Relaxed structures: Ga2PbBr6

Biaxial strain was applied to Ga2PbBr6 in the (0001) plane. Positive strain is tensile. Indices refer to the conventional cell of the ordered crystal (R3). The atoms and the rest of the lattice relaxed, so that the only stress is the imposed one.

Ga2PbBr6 (R3), relaxed in HSE06+D3 (VASP):
{"group": "R3", "cell": {"a": 6.994, "c": 22.754}, "sites": [["Br", "9b", 0.0221, 0.3395, 0.0902], ["Br", "9b", 0.0235, 0.6857, 0.9091], ["Ga", "3a", 0, 0, 0.2803], ["Ga", "3a", 0, 0, 0.3855], ["Pb", "3a", 0, 0, 0.9999]]}

Ga2PbBr6 (R3), -1.5% biaxial strain in the (0001) plane, relaxed in HSE06+D3 (VASP):
{"group": "R3", "cell": {"a": 6.892, "c": 22.839}, "sites": [["Br", "9b", 0.0038, 0.6544, 0.4243], ["Br", "9b", 0.0051, 0.3485, 0.2431], ["Ga", "3a", 0, 0, 0.6146], ["Ga", "3a", 0, 0, 0.7196], ["Pb", "3a", 0, 0, 0.0002]]}

Ga2PbBr6 (R3), -1.5% biaxial strain in the (0001) plane, relaxed in rVV10 (our DFT code):
{"group": "R3", "cell": {"a": 6.789, "c": 21.975}, "sites": [["Br", "9b", 0.0059, 0.6675, 0.238], ["Br", "9b", 0.0084, 0.3392, 0.4279], ["Ga", "3a", 0, 0, 0.2777], ["Ga", "3a", 0, 0, 0.3879], ["Pb", "3a", 0, 0, 0]]}

Ga2PbBr6 (R3), -1.5% biaxial strain in the (0001) plane, relaxed in r2SCAN+D3(BJ) (our DFT code):
{"group": "R3", "cell": {"a": 6.77, "c": 22.238}, "sites": [["Br", "9b", 0.0001, 0.3284, 0.4259], ["Br", "9b", 0.0059, 0.6692, 0.9066], ["Ga", "3a", 0, 0, 0.2793], ["Ga", "3a", 0, 0, 0.3864], ["Pb", "3a", 0, 0, 0.9999]]}

Ga2PbBr6 (R3), -3% biaxial strain in the (0001) plane, relaxed in HSE06+D3 (VASP):
{"group": "R3", "cell": {"a": 6.787, "c": 22.964}, "sites": [["Br", "9b", 0.0028, 0.6602, 0.4243], ["Br", "9b", 0.0038, 0.3421, 0.2431], ["Ga", "3a", 0, 0, 0.6149], ["Ga", "3a", 0, 0, 0.7194], ["Pb", "3a", 0, 0, 0.0002]]}

Ga2PbBr6 (R3), -3% biaxial strain in the (0001) plane, relaxed in rVV10 (our DFT code):
{"group": "R3", "cell": {"a": 6.686, "c": 22.198}, "sites": [["Br", "9b", 0.0009, 0.6758, 0.5712], ["Br", "9b", 0.0098, 0.3429, 0.4281], ["Ga", "3a", 0, 0, 0.2781], ["Ga", "3a", 0, 0, 0.3875], ["Pb", "3a", 0, 0, 0.9999]]}

Ga2PbBr6 (R3), -3% biaxial strain in the (0001) plane, relaxed in r2SCAN+D3(BJ) (our DFT code):
{"group": "R3", "cell": {"a": 6.666, "c": 22.398}, "sites": [["Br", "9b", 0, 0.3366, 0.9073], ["Br", "9b", 0.002, 0.6682, 0.4268], ["Ga", "3a", 0, 0, 0.6139], ["Ga", "3a", 0, 0, 0.7204], ["Pb", "3a", 0, 0, 0.0002]]}

Ga2PbBr6 (R3), -4.5% biaxial strain in the (0001) plane, relaxed in HSE06+D3 (VASP):
{"group": "R3", "cell": {"a": 6.682, "c": 23.12}, "sites": [["Br", "9b", 0.001, 0.3312, 0.5764], ["Br", "9b", 0.0014, 0.6647, 0.4244], ["Ga", "3a", 0, 0, 0.6151], ["Ga", "3a", 0, 0, 0.7192], ["Pb", "3a", 0, 0, 0.0002]]}

Ga2PbBr6 (R3), -4.5% biaxial strain in the (0001) plane, relaxed in rVV10 (our DFT code):
{"group": "R3", "cell": {"a": 6.582, "c": 22.432}, "sites": [["Br", "9b", 0.0126, 0.6697, 0.0956], ["Br", "9b", 0.0127, 0.3438, 0.9051], ["Ga", "3a", 0, 0, 0.613], ["Ga", "3a", 0, 0, 0.7215], ["Pb", "3a", 0, 0, 0.0001]]}

Ga2PbBr6 (R3), -4.5% biaxial strain in the (0001) plane, relaxed in r2SCAN+D3(BJ) (our DFT code):
{"group": "R3", "cell": {"a": 6.563, "c": 22.577}, "sites": [["Br", "9b", 0.0002, 0.6709, 0.427], ["Br", "9b", 0.0011, 0.3291, 0.2404], ["Ga", "3a", 0, 0, 0.6142], ["Ga", "3a", 0, 0, 0.7201], ["Pb", "3a", 0, 0, 0.0002]]}

Ga2PbBr6 (R3), -4.5% biaxial strain in the (0001) plane, other dimensions held, relaxed in HSE06+D3 (VASP):
{"group": "R3", "cell": {"a": 6.682, "c": 22.759}, "sites": [["Br", "9b", 0.0008, 0.669, 0.7587], ["Br", "9b", 0.0025, 0.3353, 0.242], ["Ga", "3a", 0, 0, 0.6144], ["Ga", "3a", 0, 0, 0.7199], ["Pb", "3a", 0, 0, 0.0002]]}

Ga2PbBr6 (R3), -4.5% biaxial strain in the (0001) plane, other dimensions held, relaxed in rVV10 (our DFT code):
{"group": "R3", "cell": {"a": 6.582, "c": 21.776}, "sites": [["Br", "9b", 0.0152, 0.669, 0.097], ["Br", "9b", 0.0154, 0.3471, 0.9037], ["Ga", "3a", 0, 0, 0.6117], ["Ga", "3a", 0, 0, 0.7228], ["Pb", "3a", 0, 0, 0.0001]]}

Ga2PbBr6 (R3), -4.5% biaxial strain in the (0001) plane, other dimensions held, relaxed in r2SCAN+D3(BJ) (our DFT code):
{"group": "R3", "cell": {"a": 6.563, "c": 22.101}, "sites": [["Br", "9b", 0.0005, 0.6727, 0.4282], ["Br", "9b", 0.0015, 0.3274, 0.2392], ["Ga", "3a", 0, 0, 0.6132], ["Ga", "3a", 0, 0, 0.7211], ["Pb", "3a", 0, 0, 0.0002]]}
